Relaxed structures from a DFT study of a free-standing 0.59 nm diameter [100] nanowire of Co (Fm-3m); 9 atoms per repeat

They can include metastable forms, forms that only their symmetry keeps from distorting, and reference structures, such as a clean host or a free molecule. Many lattices were held, and may come from another functional.

A wire (9 Co atoms, net moment 16.7 μB), relaxed in PBEsol:
9
Lattice="3.4623 0 0 0 15.9 0 0 -7.95 13.7698" pbc="T F F"
Co 0 3.975 4.567
Co 1.731 2.797 5.707
Co 1.731 5.153 5.707
Co 0 1.657 6.885
Co 0 3.975 6.885
Co 0 6.293 6.885
Co 1.731 2.797 8.063
Co 1.731 5.153 8.063
Co 0 3.975 9.203
